Relaxed crystal structures

Sr3Ir2O7 (P2/c), relaxed in r2SCAN+rVV10:
{"group": "P2/c", "cell": {"a": 10.799, "b": 5.493, "c": 5.474, "beta": 104.41}, "sites": [["Sr", "2e", 0, 0.2442, 0.25], ["Sr", "4g", 0.3747, 0.2507, 0.4411], ["Ir", "4g", 0.1948, 0.2517, 0.8459], ["O", "2e", 0, 0.7695, 0.25], ["O", "4g", 0.1889, 0.4418, 0.5348], ["O", "4g", 0.1971, 0.0587, 0.1558], ["O", "4g", 0.3884, 0.2547, 0.9423]]}

Mn3FeS6 (R-3), relaxed in r2SCAN+rVV10:
{"group": "R-3", "cell": {"a": 5.975, "c": 16.785}, "sites": [["Mn", "3a", 0, 0, 0], ["Mn", "6c", 0, 0, 0.3256], ["Fe", "3b", 0, 0, 0.5], ["S", "18f", 0.0109, 0.3442, 0.2526]]}

Ni2V4O9 (Cc), relaxed in r2SCAN+rVV10:
{"group": "Cc", "cell": {"a": 9.579, "b": 4.924, "c": 12.293, "beta": 95}, "sites": [["Ni", "4a", 0, 0.0006, 0], ["Ni", "4a", 0.1674, 0.5098, 0.8296], ["V", "4a", 0.0997, 0.4879, 0.0918], ["V", "4a", 0.2656, 0.0066, 0.4304], ["V", "4a", 0.3357, 0.0023, 0.6662], ["V", "4a", 0.4334, 0.5098, 0.7658], ["O", "4a", 0.0181, 0.3411, 0.7299], ["O", "4a", 0.0846, 0.1308, 0.3586], ["O", "4a", 0.1429, 0.3191, 0.9706], ["O", "4a", 0.1911, 0.1684, 0.5716], ["O", "4a", 0.2498, 0.3426, 0.1889], ["O", "4a", 0.3081, 0.185, 0.7998], ["O", "4a", 0.3562, 0.3277, 0.3972], ["O", "4a", 0.415, 0.1415, 0.0276], ["O", "4a", 0.4701, 0.3071, 0.6385]]}

MnSeO3 (Pnma), relaxed in r2SCAN+rVV10:
{"group": "Pnma", "cell": {"a": 6.055, "b": 7.791, "c": 5.13}, "sites": [["Mn", "4a", 0, 0, 0], ["Se", "4c", 0.0227, 0.25, 0.4822], ["O", "4c", 0.0752, 0.25, 0.8114], ["O", "8d", 0.1805, 0.0814, 0.3668]]}

MnSeO3 (Pnma), relaxed in r2SCANh:
{"group": "Pnma", "cell": {"a": 6.087, "b": 7.82, "c": 5.133}, "sites": [["Mn", "4a", 0, 0, 0], ["Se", "4c", 0.0256, 0.25, 0.4821], ["O", "4c", 0.0757, 0.25, 0.8095], ["O", "8d", 0.1806, 0.0826, 0.3678]]}

MnSeO3 (Pnma), relaxed in r2SCAN:
{"group": "Pnma", "cell": {"a": 6.096, "b": 7.847, "c": 5.144}, "sites": [["Mn", "4a", 0, 0, 0], ["Se", "4c", 0.0257, 0.25, 0.4824], ["O", "4c", 0.0754, 0.25, 0.8112], ["O", "8d", 0.1818, 0.0821, 0.368]]}

Tl2MnCl4 (P21/m), relaxed in r2SCAN+rVV10:
{"group": "P2_1/m", "cell": {"a": 6.667, "b": 6.971, "c": 9.169, "beta": 110.57}, "sites": [["Tl", "2e", 0.1852, 0.25, 0.0295], ["Tl", "2e", 0.3051, 0.25, 0.5845], ["Mn", "2e", 0.7955, 0.25, 0.2189], ["Cl", "2e", 0.5606, 0.25, 0.3544], ["Cl", "2e", 0.621, 0.25, 0.9471], ["Cl", "4f", -0.0313, 0.4906, 0.712]]}

Tl2MnCl4 (I4/mmm), relaxed in r2SCAN+rVV10:
{"group": "I4/mmm", "cell": {"a": 4.932, "c": 15.762}, "sites": [["Tl", "4e", 0, 0, 0.3567], ["Mn", "2a", 0, 0, 0], ["Cl", "4c", 0, 0.5, 0], ["Cl", "4e", 0, 0, 0.1596]]}

K3V3O8 (P-3m1), relaxed in r2SCAN+rVV10:
{"group": "P-3m1", "cell": {"a": 5.6, "c": 7.301}, "sites": [["K", "1a", 0, 0, 0], ["K", "2d", "1/3", "2/3", 0.3203], ["V", "1b", 0, 0, 0.5], ["V", "2d", "1/3", "2/3", 0.746], ["O", "2d", "1/3", "2/3", 0.9714], ["O", "6i", 0.1659, 0.8341, 0.6612]]}

Ni2V4O9 (P-3c1), relaxed in r2SCAN+rVV10:
{"group": "P-3c1", "cell": {"a": 4.902, "c": 13.848}, "sites": [["Ni", "4d", "1/3", "2/3", 0.0165], ["V", "4d", "1/3", "2/3", 0.3216], ["V", "4c", 0, 0, 0.3528], ["O", "6f", 0.3104, 0, 0.25], ["O", "12g", 0.6537, 0.6747, 0.9124]]}
